Relaxed point defects in AgCuCdGeSe4 (I-4)

Each is one defect in a periodic cell, named by the atoms that it adds and removes. Nearby atoms may have rearranged, and its site needn't be the most stable one. Unless it was free, the lattice is the bulk crystal's, which may come from another functional.

One interstitial Mn atom (Ag6Cd6Cu6Ge6MnSe24, charge +3, atomic moments summing to 3.7 μB), relaxed in r2SCAN:
49
Lattice="2.9434 -8.8303 -5.6965 2.9434 8.8303 -5.6965 8.8303 -2.9434 5.6965" pbc="T T T"
Cd 5.886 -2.954 -8.582
Ge 8.656 0.02 -8.547
Se 7.312 -1.25 -7.065
Se 4.403 1.29 -7.11
Se 4.42 -4.596 -7.042
Cu 5.887 -5.892 -5.702
Ag 2.943 -2.953 -5.656
Ag 8.798 -2.888 -5.689
Cu 5.835 0.03 -5.698
Ag 3.004 2.997 -5.725
Ag 8.776 3.036 -5.552
Ag 2.963 8.672 -5.593
Se 4.578 -7.367 -4.353
Se 7.117 -4.362 -4.334
Se 12.968 -4.441 -4.286
Se 4.641 -1.507 -4.312
Se 10.532 -1.505 -4.333
Se 7.129 1.482 -4.299
Se 4.665 4.418 -4.306
Mn 8.823 -8.846 -2.944
Cd 2.918 -5.842 -2.875
Ge 5.888 -2.933 -2.853
Ge 11.792 -2.916 -2.859
Cd 2.958 -0.029 -2.88
Cd 8.849 -0.012 -2.884
Ge 5.867 2.927 -2.867
Cd 8.848 -5.637 -2.84
Ge 11.786 2.918 -2.834
Cd 8.829 5.627 -2.828
Se 10.378 -10.132 -1.407
Se 7.275 -7.525 -1.422
Se 4.471 -4.217 -1.42
Se 1.463 -1.69 -1.409
Se 7.369 -1.705 -1.411
Se 4.406 1.694 -1.421
Se 10.314 1.678 -1.402
Se 10.393 -4.145 -1.347
Se 7.244 4.176 -1.335
Ag 5.876 -0.018 -0.157
Cu 2.954 -2.993 -0.078
Cu 8.81 2.948 -0.062
Cu 8.813 -8.832 -0.049
Cu 8.866 -2.906 -0.002
Se 10.055 -7.332 1.367
Se 7.651 -4.442 1.382
Se 10.154 -1.422 1.351
Se 4.184 -1.444 1.458
Se 7.571 1.413 1.46
Ge 9 -0.023 2.869

One interstitial Mn atom (Ag6Cd6Cu6Ge6MnSe24, charge +1, atomic moments summing to 3.9 μB), loosely relaxed in r2SCAN:
49
Lattice="2.9434 -8.8303 -5.6965 2.9434 8.8303 -5.6965 8.8303 -2.9434 5.6965" pbc="T T T"
Ag 5.907 -0.016 -11.241
Cd 5.865 -2.944 -8.555
Se 7.388 -1.253 -7.143
Se 4.399 1.262 -7.138
Se 4.496 -4.589 -6.984
Ag 8.858 -2.908 -5.755
Cu 5.898 0.014 -5.775
Cu 6.024 -5.909 -5.698
Mn 8.845 -5.846 -5.675
Ag 2.993 -2.957 -5.597
Cu 11.793 -0.043 -5.644
Se 7.195 1.488 -4.412
Se 4.581 4.409 -4.405
Se 4.701 -7.358 -4.308
Se 7.257 -4.422 -4.259
Se 12.978 -4.424 -4.312
Se 4.706 -1.46 -4.308
Se 10.506 -1.52 -4.282
Ge 5.886 2.944 -3.084
Cd 2.8 -0.212 -3.009
Cd 2.956 -5.88 -2.881
Cd 8.82 -0.008 -2.861
Ge 5.915 -8.816 -2.848
Ge 11.77 -2.965 -2.844
Ge 5.899 -2.879 -2.784
Ge 11.744 2.935 -2.832
Cd 8.877 -5.867 -2.59
Se 4.442 1.658 -1.565
Se 7.347 4.275 -1.618
Se 4.424 -4.172 -1.407
Se 1.383 -1.687 -1.356
Se 10.268 1.707 -1.406
Se 10.404 -10.081 -1.282
Se 7.349 -7.625 -1.333
Se 10.394 -4.16 -1.285
Se 7.363 -1.645 -1.33
Ag 5.924 -5.832 -0.084
Ag 11.747 -0.005 -0.097
Cu 8.728 3.007 -0.09
Cu 2.925 -2.928 -0.038
Ag 5.838 0.009 0.025
Cu 8.854 -2.889 0.059
Se 10.063 -7.318 1.413
Se 7.588 -4.446 1.382
Se 4.184 -1.464 1.39
Se 10.156 -1.422 1.421
Se 7.481 1.552 1.374
Cd 6.106 -2.719 2.729
Ge 8.919 0.027 2.94

One interstitial Mn atom (Ag6Cd6Cu6Ge6MnSe24, charge +2, atomic moments summing to 4.6 μB), relaxed in r2SCAN:
49
Lattice="2.9434 -8.8303 -5.6965 2.9434 8.8303 -5.6965 8.8303 -2.9434 5.6965" pbc="T T T"
Cd 6.162 -2.953 -8.58
Se 4.383 -4.665 -7.19
Se 7.41 -1.19 -7.094
Se 4.414 1.304 -7.073
Ag 8.865 -2.91 -5.791
Cu 5.907 -5.892 -5.654
Cu 5.884 0.028 -5.71
Ag 8.816 2.934 -5.675
Ag 2.939 2.966 -5.685
Ag 2.967 -2.978 -5.573
Se 7.137 -4.306 -4.388
Se 10.506 -1.473 -4.356
Se 4.717 4.329 -4.35
Se 4.618 -7.384 -4.309
Se 13.092 -4.346 -4.299
Se 4.673 -1.489 -4.315
Se 7.149 1.475 -4.297
Ge 5.913 -8.822 -2.889
Cd 8.597 -5.885 -2.907
Ge 5.905 -2.938 -2.853
Ge 11.811 -2.784 -2.88
Cd 8.849 0.028 -2.852
Cd 8.805 5.806 -2.864
Mn 11.791 -5.914 -2.784
Cd 2.986 -5.845 -2.844
Cd 2.967 -0.063 -2.839
Ge 5.91 2.898 -2.84
Ge 11.783 2.926 -2.836
Se 10.364 -4.217 -1.49
Se 10.279 -10.135 -1.388
Se 7.311 -7.576 -1.385
Se 4.491 -4.192 -1.399
Se 1.495 -1.757 -1.393
Se 7.405 -1.721 -1.423
Se 4.397 1.708 -1.415
Se 10.335 1.688 -1.382
Se 7.331 4.154 -1.369
Ag 5.811 -0.085 -0.193
Ag 0.135 0.037 -0.169
Cu 8.821 -8.814 -0.027
Cu 3.017 -2.953 0.012
Cu 8.8 -3.014 0.013
Cu 8.836 2.922 0.045
Se 10.134 -1.533 1.334
Se 10.07 -7.364 1.405
Se 7.577 -4.491 1.403
Se 4.237 -1.444 1.398
Se 7.541 1.348 1.394
Ge 8.824 -0.216 2.809
